Relaxed structures from a DFT study of Si at the coincidence interface of Mo(110) with β-Si3N4(0001)

They can include metastable forms and reference structures, such as a clean host or a free molecule. Learned potentials proposed many of the starting structures, and made any amorphous part.

A slab (Mo89N64Si49), relaxed in r2SCAN with the first 43 atoms held:
202
Lattice="0 7.7175 0 -13.6428 0 0 0 0 36.51" pbc="T T F"
N -2.222 1.028 15.489
N -11.529 1.501 15.456
N -6.637 1.457 15.515
Si -1.19 2.458 15.539
N -9.056 4.964 15.523
N -4.761 5.199 15.489
N -13.46 5.405 15.544
Si -8.401 1.648 15.637
Si -4.013 3.615 15.604
N -2.261 3.849 15.639
Si -1.586 5.47 15.646
Si -10.848 7.625 15.613
Si -7.99 6.339 15.655
N -9.079 0.025 15.752
Si -12.052 2.371 16.849
Si -2.784 0.249 16.934
Si -5.623 1.343 16.92
N -0.108 2.521 16.851
Si -5.175 6.053 16.932
N -4.514 7.683 16.855
N -8.998 2.539 17.006
N -4.45 2.666 16.996
N -11.335 4.028 17.02
Si -9.538 4.213 17.011
Si -12.49 5.491 16.966
N -6.906 6.341 17.044
N -11.491 6.929 17.059
N -2.11 6.243 17.164
Mo -10.009 7.399 18.808
Mo -0.08 2.378 18.908
Mo -10.734 2.497 18.911
Mo -8.019 2.453 18.875
Mo -2.741 2.455 18.899
Mo -0.84 5.131 18.929
Mo -3.559 5.167 18.913
Mo -12.633 7.645 18.93
Mo -7.268 7.608 18.887
Mo -5.392 2.706 18.978
Mo -6.336 5.132 18.998
Mo -1.684 7.586 19.049
Mo -4.545 7.692 19.109
Mo -11.815 4.852 19.179
Mo -9.018 5.067 19.243
N -2.411 3.796 6.497
N -9.098 0.029 6.713
N -1.874 0.23 6.808
N -11.558 1.438 6.895
N -6.641 1.445 6.904
N -9.151 4.947 6.908
N -4.888 5.223 6.893
Si -10.787 0.059 7.145
Si -8.218 1.483 7.145
Si -3.954 3.922 7.079
N -0.086 5.214 7.13
Si -8.27 6.264 7.15
Si -1.349 6.432 7.174
Si -0.992 3.718 7.252
N -4.594 0.026 8.236
Si -5.61 1.453 8.237
Si -12.1 2.283 8.24
Si -5.301 6.111 8.23
Si -2.848 0.13 8.269
N -0.218 2.625 8.312
N -4.47 2.808 8.322
N -11.401 3.899 8.256
Si -9.633 4.082 8.263
N -11.387 6.699 8.35
N -8.933 2.447 8.364
Si -12.442 5.278 8.379
N -7.088 6.367 8.372
N -2.233 6.223 8.601
N -2.277 1.004 9.722
Si -1.247 2.401 9.744
N -2.271 3.824 9.748
N -9.125 0.025 9.761
N -11.676 1.431 9.753
N -6.597 1.494 9.769
Si -8.353 1.641 9.827
Si -4.068 3.679 9.781
N -9.122 4.884 9.785
N -4.857 5.258 9.765
N -13.419 5.354 9.848
Si -8.071 6.301 9.833
Si -10.896 7.575 9.832
Si -1.565 5.426 9.913
N -4.567 0.004 11.195
Si -2.807 0.184 11.187
Si -5.607 1.429 11.199
Si -12.132 2.286 11.191
N -0.252 2.418 11.191
N -4.537 2.831 11.228
N -11.397 3.889 11.229
Si -9.633 4.071 11.231
Si -5.298 6.115 11.199
N -8.873 2.477 11.257
Si -12.432 5.311 11.273
N -7.071 6.307 11.256
N -2.06 6.304 11.318
N -11.371 6.725 11.268
N -2.283 1.023 12.634
N -11.609 1.448 12.632
Si -1.236 2.44 12.641
N -4.817 5.254 12.648
N -9.09 0.032 12.725
N -6.601 1.466 12.653
Si -8.361 1.639 12.706
Si -4.037 3.67 12.676
N -2.274 3.861 12.685
N -9.107 4.912 12.673
N -13.427 5.346 12.71
Si -1.56 5.468 12.746
Si -8.046 6.323 12.715
Si -10.847 7.578 12.707
Si -12.103 2.324 14.05
N -4.565 0 14.108
Si -2.805 0.191 14.077
Si -5.608 1.426 14.087
N -0.224 2.45 14.062
N -8.862 2.483 14.148
N -4.523 2.81 14.117
N -11.38 3.932 14.144
Si -9.604 4.088 14.126
Si -12.423 5.352 14.132
Si -5.284 6.102 14.091
N -7.044 6.315 14.151
N -2.078 6.306 14.178
N -11.358 6.758 14.162
Mo -11.743 1.156 21.083
Mo -9.005 1.199 21.113
Mo -1.76 3.775 21.105
Mo -13.57 6.315 21.144
Mo -6.295 1.24 21.185
Mo -3.566 1.247 21.158
Mo -0.848 1.192 21.209
Mo -12.669 3.709 21.192
Mo -7.189 3.769 21.235
Mo -4.474 3.813 21.187
Mo -10.841 6.345 21.192
Mo -2.662 6.339 21.181
Mo -8.091 6.412 21.229
Mo -5.403 6.36 21.187
Mo -9.9 3.725 21.252
Mo -13.574 2.463 23.393
Mo -10.838 2.466 23.402
Mo -8.103 2.479 23.422
Mo -5.373 2.491 23.411
Mo -2.656 2.495 23.405
Mo -11.759 5.054 23.407
Mo -9.029 5.063 23.433
Mo -6.299 5.058 23.423
Mo -3.568 5.064 23.401
Mo -0.838 5.05 23.392
Mo -12.656 7.618 23.408
Mo -9.936 7.639 23.391
Mo -7.204 7.642 23.401
Mo -4.474 7.639 23.415
Mo -1.754 7.629 23.385
Mo -11.751 1.186 25.618
Mo -6.294 1.204 25.645
Mo -3.562 1.203 25.634
Mo -0.838 1.2 25.62
Mo -12.662 3.767 25.61
Mo -9.933 3.766 25.627
Mo -7.203 3.771 25.647
Mo -4.474 3.776 25.646
Mo -1.749 3.772 25.619
Mo -13.577 6.348 25.62
Mo -10.843 6.342 25.637
Mo -8.118 6.345 25.648
Mo -2.647 6.345 25.643
Mo -5.385 6.351 25.642
Mo -9.032 1.197 25.652
Mo -13.577 2.473 27.827
Mo -11.749 5.066 27.831
Mo -10.876 2.498 27.883
Mo -8.121 2.48 27.88
Mo -5.383 2.486 27.888
Mo -2.652 2.487 27.874
Mo -0.808 5.043 27.877
Mo -9.027 5.056 27.882
Mo -6.295 5.053 27.89
Mo -3.563 5.059 27.874
Mo -12.664 7.629 27.868
Mo -9.947 7.619 27.882
Mo -7.209 7.63 27.884
Mo -4.473 7.629 27.881
Mo -1.739 7.639 27.877
Mo -11.744 1.209 29.985
Mo -9.045 1.16 29.998
Mo -6.301 1.203 30.002
Mo -3.546 1.208 30.008
Mo -0.791 1.242 30.002
Mo -9.955 3.731 29.979
Si -12.664 3.768 30.015
Mo -7.218 3.767 30.009
Mo -4.458 3.776 30.008
Mo -1.727 3.806 29.972
Mo -13.588 6.327 29.982
Mo -10.893 6.299 30.004
Mo -8.136 6.333 30.007
Mo -5.379 6.335 30
Mo -2.639 6.385 29.994

A slab (Mo90N64Si49), relaxed in r2SCAN with the first 43 atoms held:
203
Lattice="0 7.7175 0 -13.6428 0 0 0 0 36.51" pbc="T T F"
N -2.222 1.028 15.489
N -11.529 1.501 15.456
N -6.637 1.457 15.515
Si -1.19 2.458 15.539
N -9.056 4.964 15.523
N -4.761 5.199 15.489
N -13.46 5.405 15.544
Si -8.401 1.648 15.637
Si -4.013 3.615 15.604
N -2.261 3.849 15.639
Si -1.586 5.47 15.646
Si -10.848 7.625 15.613
Si -7.99 6.339 15.655
N -9.079 0.025 15.752
Si -12.052 2.371 16.849
Si -2.784 0.249 16.934
Si -5.623 1.343 16.92
N -0.108 2.521 16.851
Si -5.175 6.053 16.932
N -4.514 7.683 16.855
N -8.998 2.539 17.006
N -4.45 2.666 16.996
N -11.335 4.028 17.02
Si -9.538 4.213 17.011
Si -12.49 5.491 16.966
N -6.906 6.341 17.044
N -11.491 6.929 17.059
N -2.11 6.243 17.164
Mo -10.009 7.399 18.808
Mo -0.08 2.378 18.908
Mo -10.734 2.497 18.911
Mo -8.019 2.453 18.875
Mo -2.741 2.455 18.899
Mo -0.84 5.131 18.929
Mo -3.559 5.167 18.913
Mo -12.633 7.645 18.93
Mo -7.268 7.608 18.887
Mo -5.392 2.706 18.978
Mo -6.336 5.132 18.998
Mo -1.684 7.586 19.049
Mo -4.545 7.692 19.109
Mo -11.815 4.852 19.179
Mo -9.018 5.067 19.243
N -2.362 4.243 6.618
N -9.1 0.045 6.715
N -2.052 7.691 6.693
N -11.546 1.459 6.888
N -6.644 1.482 6.898
N -9.165 4.96 6.914
N -4.967 5.293 6.873
Si -10.79 0.072 7.144
Si -8.222 1.502 7.146
Si -3.991 4.043 7.107
N -0.077 5.206 7.148
Si -1.654 6.111 7.054
Si -8.285 6.277 7.157
Si -0.917 3.73 7.286
Si -2.847 0.058 8.229
Si -5.604 1.476 8.222
Si -12.089 2.287 8.24
N -4.614 0.046 8.262
N -0.238 2.561 8.293
N -4.425 2.84 8.275
N -11.419 3.913 8.266
Si -9.65 4.096 8.27
Si -5.342 6.153 8.251
N -8.939 2.463 8.366
Si -12.457 5.311 8.376
N -7.115 6.39 8.387
N -11.381 6.715 8.353
N -2.302 6.177 8.647
N -2.278 0.975 9.692
Si -1.26 2.367 9.748
N -9.127 0.043 9.771
N -11.673 1.441 9.754
N -6.59 1.529 9.759
Si -8.352 1.659 9.827
Si -4.051 3.688 9.781
N -2.256 3.806 9.757
N -9.134 4.896 9.792
N -4.886 5.247 9.762
Si -8.088 6.315 9.846
Si -10.896 7.585 9.835
N -13.421 5.363 9.855
Si -1.564 5.424 9.925
N -4.573 -0.001 11.193
Si -2.81 0.172 11.172
Si -5.605 1.431 11.192
Si -12.132 2.29 11.193
N -0.252 2.405 11.186
N -4.527 2.828 11.218
N -11.4 3.893 11.236
Si -9.639 4.078 11.237
Si -5.306 6.111 11.201
N -8.872 2.487 11.259
Si -12.433 5.317 11.275
N -7.078 6.315 11.26
N -2.062 6.297 11.331
N -11.371 6.731 11.269
N -2.287 1.02 12.624
N -11.608 1.452 12.633
N -6.599 1.47 12.648
Si -1.237 2.435 12.639
N -4.821 5.248 12.646
N -9.09 0.037 12.728
Si -8.36 1.644 12.706
Si -4.034 3.667 12.674
N -2.272 3.858 12.688
N -9.11 4.918 12.678
N -13.426 5.346 12.713
Si -8.049 6.328 12.721
Si -10.847 7.582 12.708
Si -1.558 5.467 12.753
Si -2.805 0.192 14.073
Si -5.609 1.425 14.085
Si -12.104 2.325 14.05
N -0.225 2.447 14.06
N -8.861 2.486 14.148
N -4.523 2.809 14.115
N -11.38 3.932 14.148
Si -9.605 4.089 14.128
Si -12.422 5.352 14.134
Si -5.284 6.101 14.091
N -4.565 7.717 14.107
N -7.044 6.316 14.152
N -2.079 6.306 14.182
N -11.357 6.759 14.162
Mo -11.741 1.158 21.085
Mo -9.005 1.203 21.109
Mo -1.757 3.777 21.106
Mo -13.567 6.319 21.147
Mo -6.295 1.241 21.183
Mo -3.562 1.246 21.161
Mo -0.846 1.194 21.207
Mo -12.667 3.71 21.193
Mo -7.188 3.771 21.232
Mo -4.474 3.815 21.183
Mo -10.839 6.348 21.191
Mo -2.661 6.34 21.177
Mo -8.093 6.414 21.23
Mo -5.403 6.361 21.185
Mo -9.901 3.726 21.253
Mo -13.57 2.466 23.395
Mo -10.838 2.47 23.403
Mo -8.105 2.481 23.422
Mo -5.37 2.495 23.407
Mo -2.656 2.5 23.401
Mo -0.835 5.05 23.389
Mo -11.758 5.055 23.41
Mo -9.027 5.066 23.431
Mo -6.298 5.061 23.419
Mo -3.564 5.068 23.399
Mo -12.653 7.62 23.406
Mo -9.941 7.639 23.399
Mo -7.201 7.647 23.395
Mo -4.47 7.641 23.412
Mo -1.744 7.631 23.391
Mo -11.753 1.197 25.629
Mo -9.02 1.203 25.645
Mo -6.291 1.208 25.638
Mo -3.559 1.205 25.626
Mo -0.838 1.208 25.619
Mo -12.659 3.77 25.634
Mo -9.931 3.772 25.634
Mo -7.196 3.772 25.638
Mo -4.471 3.781 25.638
Mo -1.742 3.774 25.623
Mo -13.57 6.346 25.629
Mo -10.841 6.348 25.637
Mo -2.649 6.347 25.633
Mo -8.114 6.351 25.645
Mo -5.382 6.357 25.638
Mo -12.675 7.618 27.845
Mo -13.573 2.483 27.873
Mo -10.841 2.492 27.875
Mo -8.11 2.494 27.882
Mo -5.376 2.49 27.873
Mo -2.652 2.486 27.867
Mo -0.824 5.047 27.884
Mo -11.746 5.06 27.873
Mo -9.006 5.082 27.853
Mo -6.289 5.064 27.878
Mo -3.558 5.062 27.875
Mo -9.941 7.634 27.877
Mo -4.476 7.632 27.877
Mo -1.748 7.632 27.871
Mo -7.211 7.651 27.89
Mo -11.798 1.141 30.002
Mo -6.294 1.216 30.009
Mo -3.565 1.201 30.003
Mo -0.865 1.21 30.001
Mo -9.888 3.838 30.005
Mo -7.171 3.775 30.002
Mo -4.46 3.782 29.999
Mo -1.734 3.763 30.006
Mo -13.575 6.329 29.983
Mo -2.66 6.346 30.001
Mo -10.841 6.35 29.998
Mo -8.11 6.367 29.986
Mo -5.372 6.354 30.003
Mo -9.043 1.24 30.095
Mo -12.633 3.745 30.096
Si -10.843 2.488 31.782

A slab (Mo90N64Si49), relaxed in r2SCAN with the first 43 atoms held:
203
Lattice="0 7.7175 0 -13.6428 0 0 0 0 36.51" pbc="T T F"
N -2.222 1.028 15.489
N -11.529 1.501 15.456
N -6.637 1.457 15.515
Si -1.19 2.458 15.539
N -9.056 4.964 15.523
N -4.761 5.199 15.489
N -13.46 5.405 15.544
Si -8.401 1.648 15.637
Si -4.013 3.615 15.604
N -2.261 3.849 15.639
Si -1.586 5.47 15.646
Si -10.848 7.625 15.613
Si -7.99 6.339 15.655
N -9.079 0.025 15.752
Si -12.052 2.371 16.849
Si -2.784 0.249 16.934
Si -5.623 1.343 16.92
N -0.108 2.521 16.851
Si -5.175 6.053 16.932
N -4.514 7.683 16.855
N -8.998 2.539 17.006
N -4.45 2.666 16.996
N -11.335 4.028 17.02
Si -9.538 4.213 17.011
Si -12.49 5.491 16.966
N -6.906 6.341 17.044
N -11.491 6.929 17.059
N -2.11 6.243 17.164
Mo -10.009 7.399 18.808
Mo -0.08 2.378 18.908
Mo -10.734 2.497 18.911
Mo -8.019 2.453 18.875
Mo -2.741 2.455 18.899
Mo -0.84 5.131 18.929
Mo -3.559 5.167 18.913
Mo -12.633 7.645 18.93
Mo -7.268 7.608 18.887
Mo -5.392 2.706 18.978
Mo -6.336 5.132 18.998
Mo -1.684 7.586 19.049
Mo -4.545 7.692 19.109
Mo -11.815 4.852 19.179
Mo -9.018 5.067 19.243
Si -0.774 0.929 5.714
N -2.347 4.29 6.645
N -9.126 0.045 6.718
Si -0.795 3.388 6.832
N -1.843 7.713 6.75
N -11.66 1.403 6.9
N -6.64 1.463 6.895
N -9.15 4.949 6.918
N -4.953 5.332 6.859
Si -8.221 1.486 7.147
Si -3.969 4.086 7.108
N -0.038 5.093 7.051
Si -1.586 5.892 7.074
Si -10.827 0.051 7.152
Si -8.295 6.281 7.163
N -4.558 0.07 8.225
Si -5.59 1.497 8.214
Si -5.335 6.172 8.242
Si -2.804 0.093 8.317
Si -12.134 2.267 8.28
N -4.423 2.868 8.265
N -11.403 3.871 8.265
Si -9.65 4.08 8.269
Si -12.484 5.238 8.324
N -11.392 6.673 8.347
N -8.94 2.444 8.36
N -0.231 2.6 8.354
N -7.106 6.406 8.381
N -2.224 6.228 8.614
N -2.263 1.019 9.716
N -6.582 1.523 9.748
Si -1.238 2.446 9.749
N -9.128 0.025 9.766
N -11.669 1.413 9.77
Si -8.355 1.643 9.823
Si -4.048 3.705 9.787
N -2.288 3.841 9.811
N -9.12 4.882 9.788
N -13.423 5.342 9.832
N -4.869 5.279 9.75
Si -8.083 6.306 9.845
Si -10.903 7.554 9.831
Si -1.553 5.42 9.92
N -4.565 0.014 11.187
Si -2.8 0.194 11.19
Si -5.606 1.441 11.191
Si -12.134 2.279 11.199
N -0.251 2.424 11.209
N -4.544 2.844 11.217
N -11.396 3.881 11.23
Si -9.636 4.069 11.233
Si -5.299 6.126 11.201
N -8.869 2.476 11.254
Si -12.435 5.302 11.257
N -7.071 6.314 11.258
N -2.05 6.318 11.318
N -11.369 6.711 11.271
N -2.289 1.034 12.636
N -11.609 1.442 12.638
N -6.601 1.467 12.646
Si -1.234 2.449 12.648
N -4.815 5.259 12.643
N -9.091 0.03 12.726
Si -8.362 1.637 12.705
Si -4.034 3.674 12.675
N -2.275 3.868 12.701
N -9.105 4.91 12.673
N -13.426 5.344 12.704
Si -1.557 5.474 12.747
Si -8.048 6.323 12.719
Si -10.849 7.572 12.707
N -4.565 0.002 14.106
Si -2.805 0.194 14.077
Si -5.61 1.427 14.084
Si -12.103 2.322 14.051
N -8.862 2.483 14.146
N -0.223 2.451 14.068
N -4.527 2.813 14.113
N -11.38 3.931 14.144
Si -9.605 4.087 14.127
Si -12.424 5.35 14.129
Si -5.283 6.104 14.091
N -7.043 6.315 14.151
N -2.076 6.311 14.179
N -11.357 6.755 14.164
Mo -11.741 1.158 21.085
Mo -9.004 1.202 21.11
Mo -1.758 3.776 21.105
Mo -13.568 6.318 21.148
Mo -6.294 1.241 21.183
Mo -3.562 1.245 21.162
Mo -0.847 1.194 21.208
Mo -12.668 3.71 21.193
Mo -7.189 3.77 21.232
Mo -4.474 3.814 21.184
Mo -10.84 6.347 21.19
Mo -2.661 6.339 21.179
Mo -8.093 6.414 21.231
Mo -5.403 6.361 21.187
Mo -9.902 3.726 21.252
Mo -13.572 2.465 23.394
Mo -10.839 2.469 23.404
Mo -8.105 2.48 23.422
Mo -5.372 2.494 23.407
Mo -2.655 2.499 23.402
Mo -11.758 5.055 23.41
Mo -9.028 5.064 23.43
Mo -6.298 5.06 23.419
Mo -3.563 5.068 23.401
Mo -0.834 5.052 23.394
Mo -12.654 7.619 23.406
Mo -9.942 7.637 23.399
Mo -7.204 7.643 23.4
Mo -4.472 7.641 23.413
Mo -1.746 7.633 23.392
Mo -11.753 1.197 25.629
Mo -9.022 1.201 25.642
Mo -6.292 1.207 25.641
Mo -3.56 1.204 25.629
Mo -0.835 1.202 25.624
Mo -12.659 3.77 25.632
Mo -9.933 3.771 25.634
Mo -7.2 3.776 25.643
Mo -4.471 3.778 25.641
Mo -1.743 3.773 25.627
Mo -13.572 6.345 25.63
Mo -10.842 6.347 25.643
Mo -2.652 6.347 25.633
Mo -8.114 6.351 25.645
Mo -5.381 6.355 25.639
Mo -13.57 2.487 27.871
Mo -10.842 2.49 27.879
Mo -8.115 2.489 27.879
Mo -5.38 2.487 27.878
Mo -2.652 2.487 27.873
Mo -11.753 5.059 27.874
Mo -9.021 5.064 27.883
Mo -6.292 5.06 27.88
Mo -3.563 5.06 27.875
Mo -0.835 5.06 27.875
Mo -12.662 7.634 27.875
Mo -9.935 7.633 27.878
Mo -7.202 7.636 27.881
Mo -4.474 7.632 27.877
Mo -1.746 7.632 27.874
Mo -11.755 1.203 30.003
Mo -9.024 1.204 30.006
Mo -6.292 1.201 30.003
Mo -3.56 1.203 30.005
Mo -0.836 1.204 30.003
Mo -12.659 3.776 30.005
Mo -9.935 3.774 30.005
Mo -7.2 3.776 30.004
Mo -4.468 3.775 30.003
Mo -1.741 3.776 29.999
Mo -13.571 6.346 30.002
Mo -10.842 6.35 30.007
Mo -8.115 6.346 30.005
Mo -5.382 6.348 30.004
Mo -2.653 6.349 30.001
